Relaxed surfaces of Ag2CdSnSe2S2 (C2)

Miller indices refer to the conventional cell with roughly a = 13.4 Å, b = 5.8 Å, c = 5.8 Å, beta = 115.4°. A slab's termination, or an adsorbate's site, needn't be the most stable one. Unless it was free, the lattice is the bulk crystal's, which may come from another functional.

A (100) slab (6 Ag, 3 Cd, 6 S, 6 Se and 3 Sn atoms), relaxed in r2SCAN:
24
Lattice="5.8509 0 0 0 5.8743 0 0 0 32.6927" pbc="T T F"
Ag 0.059 0.036 8.453
Se 4.279 1.85 8.647
S 1.621 4.19 8.796
Cd 2.954 0.06 10.195
Sn 0.061 3.02 10.264
S 1.397 1.54 11.664
Se 4.5 4.466 11.83
Ag 2.911 2.826 13.21
Ag 0.005 0.321 13.386
Se 1.558 4.559 14.784
S 4.32 1.563 14.919
Sn 2.973 0.124 16.346
Cd 5.845 3.061 16.346
S 4.32 4.559 17.774
Se 1.558 1.564 17.909
Ag 0.005 5.802 19.307
Ag 2.911 3.296 19.483
Se 4.5 1.656 20.863
S 1.397 4.583 21.029
Sn 0.061 3.102 22.428
Cd 2.954 0.188 22.498
S 1.621 1.932 23.896
Se 4.279 4.273 24.046
Ag 0.059 0.212 24.24

A (100) slab (6 Ag, 3 Cd, 6 S, 6 Se and 3 Sn atoms), relaxed in r2SCAN with the first 12 atoms held:
24
Lattice="5.8509 0 0 0 5.8743 0 0 0 31.2037" pbc="T T F"
Ag 0.001 0.304 11.812
Ag 2.926 2.84 11.807
Se 1.546 4.582 13.296
S 4.358 1.537 13.43
Sn 2.985 0.124 14.857
Cd 0.004 3.061 14.857
S 4.358 4.586 16.285
Se 1.546 1.541 16.419
Ag 2.926 3.283 17.908
Ag 0.001 5.818 17.903
Se 4.471 1.686 19.392
S 1.433 4.515 19.526
Se 4.482 1.629 7.285
S 1.437 4.412 7.401
Cd 2.919 0.077 8.724
Sn 0.068 3.052 8.779
S 1.431 1.608 10.264
Se 4.46 4.45 10.412
Cd 2.907 0.192 20.937
Sn 5.846 3.17 21.002
S 1.388 1.64 22.547
Se 4.664 4.965 22.802
Ag 2.774 3.456 23.048
Ag 4.764 1.63 23.366
